Relaxed structures: Ge/Al0.3125Ga0.6875As0.625P0.375 on Ge(110)

Each layer is strained to the substrate's lattice, and an alloy is one quasirandom cell.

Bulk Al0.3125Ga0.6875As0.625P0.375, strained in its (110) plane (5 Al, 10 As, 11 Ga and 6 P atoms), relaxed in r2SCAN+rVV10:
32
Lattice="7.9903 0 0 0 11.3 0 0 0 7.8299" pbc="T T T"
P 2.013 4.22 0.979
As 5.979 4.222 0.974
Ga 0.052 5.607 0.98
Ga 3.944 5.619 0.981
P 2.012 9.92 0.98
P 5.977 9.917 0.979
Al 7.989 11.218 0.978
Ga 3.994 11.288 0.981
As 0.015 1.4 2.916
P 3.979 1.392 2.921
Al 2.046 2.806 2.888
Ga 5.942 2.759 2.934
As 0.016 7.097 2.926
As 3.98 7.096 2.922
Ga 5.985 8.505 2.884
Ga 2.006 8.554 2.934
Ga 3.946 0.032 4.892
As 2.012 4.22 4.894
As 5.979 4.221 4.898
Al 0.004 5.643 4.892
Ga 3.994 5.665 4.893
P 2.011 9.919 4.893
As 5.981 9.915 4.893
Ga 0.051 11.27 4.893
As 0.014 1.401 6.871
P 3.978 1.39 6.867
Al 2.045 2.803 6.9
Al 5.942 2.75 6.851
As 0.015 7.096 6.861
As 3.981 7.095 6.866
Ga 5.985 8.505 6.903
Ga 2.006 8.554 6.854

A superlattice of the two layers (10 Al, 20 As, 22 Ga, 64 Ge and 12 P atoms), relaxed in r2SCAN:
128
Lattice="7.9903 0 0 0 11.3 0 0 0 31.6404" pbc="T T T"
Ge 3.994 0.054 0.996
Ge 2.007 4.256 0.975
Ge 5.984 4.255 0.964
Ge 0.003 5.666 1.038
Ge 2.001 9.927 0.964
Ge 5.989 9.927 0.98
Ge 0.001 0.026 1.062
Ge 3.993 5.679 1.06
Ge 3.997 1.517 2.979
Ge 7.989 1.514 3.009
Ge 1.997 2.928 3.019
Ge 5.993 2.933 3.015
Ge 3.997 7.158 3.006
Ge 7.989 7.155 2.987
Ge 2.001 8.569 2.999
Ge 5.989 8.573 3.014
Ge 0 0.086 4.997
Ge 3.996 0.084 4.978
Ge 1.998 4.324 5.02
Ge 5.994 4.326 5.016
Ge 0.001 5.741 4.993
Ge 3.995 5.737 5.001
Ge 1.997 9.972 5.004
Ge 5.994 9.972 5.015
Ge 0.001 1.497 6.995
Ge 3.995 1.495 6.986
Ge 1.998 2.911 7.014
Ge 5.993 2.91 7.008
Ge 0.001 7.15 6.995
Ge 3.995 7.149 6.997
Ge 1.999 8.563 7.008
Ge 5.992 8.562 7.015
Ge 0.001 0.086 8.992
Ge 3.995 0.087 8.993
Ge 1.999 4.32 9.015
Ge 5.992 4.322 9.005
Ge 0.001 5.734 8.992
Ge 3.995 5.735 8.992
Ge 1.998 9.972 9.013
Ge 5.993 9.973 9.016
Ge 0 1.498 10.984
Ge 3.996 1.497 10.994
Ge 1.997 2.912 11.02
Ge 5.994 2.914 11.005
Ge 0 7.146 10.988
Ge 3.996 7.147 10.986
Ge 1.998 8.558 11.017
Ge 5.993 8.561 11.02
Ge 0.003 0.103 12.982
Ge 3.993 0.092 12.997
Ge 1.998 4.334 13.022
Ge 5.993 4.332 13.005
Ge 0 5.755 12.994
Ge 3.995 5.751 12.985
Ge 1.994 9.982 13.019
Ge 5.997 9.979 13.025
Ge 5.999 2.832 14.944
Ge 0.004 1.42 15.03
Ge 3.992 1.434 15.037
Ge 1.993 2.86 14.989
Ge 0.008 7.095 15.04
Ge 3.987 7.096 15.021
Ge 2.001 8.529 15.007
Ge 5.988 8.514 15.008
Ga 0.057 5.572 16.939
Ga 3.939 5.579 16.916
Al 7.988 11.164 16.94
P 2.005 4.169 16.963
As 5.986 4.185 16.98
P 5.978 9.847 16.965
P 2.011 9.853 16.982
Ga 3.995 11.233 16.973
As 0.017 1.315 18.899
P 3.976 1.304 18.927
Al 2.046 2.715 18.853
Ga 5.94 2.661 18.902
As 0.018 7.016 18.921
As 3.979 7.01 18.901
Ga 5.987 8.414 18.86
Ga 2.005 8.467 18.922
As 2.011 4.141 20.852
As 5.98 4.141 20.858
Al 0.003 5.56 20.873
Ga 3.993 5.584 20.869
P 2.013 9.843 20.871
As 5.979 9.84 20.86
Ga 0.051 11.192 20.876
Ga 3.945 11.256 20.888
As 0.013 1.328 22.849
Al 5.942 2.675 22.816
As 0.013 7.014 22.84
As 3.98 7.014 22.843
Ga 2.004 8.471 22.822
P 3.978 1.318 22.85
Al 2.044 2.727 22.858
Ga 5.985 8.425 22.864
P 2.012 4.143 24.763
As 5.98 4.145 24.767
Ga 0.052 5.529 24.787
Ga 3.944 5.54 24.787
P 2.01 9.842 24.767
P 5.978 9.838 24.763
Al 7.989 11.14 24.781
Ga 3.993 11.208 24.78
As 0.016 1.319 26.724
P 3.977 1.313 26.715
Al 2.045 2.722 26.662
Ga 5.942 2.673 26.718
As 0.016 7.018 26.734
As 3.979 7.017 26.732
Ga 5.986 8.424 26.663
Ga 2.005 8.475 26.712
As 2.012 4.133 28.655
As 5.98 4.132 28.676
Al 0.003 5.541 28.687
Ga 3.995 5.569 28.698
P 2.013 9.834 28.659
As 5.978 9.83 28.659
Ga 0.047 11.173 28.694
Ga 3.948 11.242 28.676
P 3.985 1.339 30.63
As 0.007 1.36 30.649
As 0.007 7.03 30.633
Ga 1.999 8.497 30.63
Al 2.052 2.743 30.669
Al 5.936 2.724 30.67
As 3.988 7.037 30.654
Ga 5.992 8.455 30.683
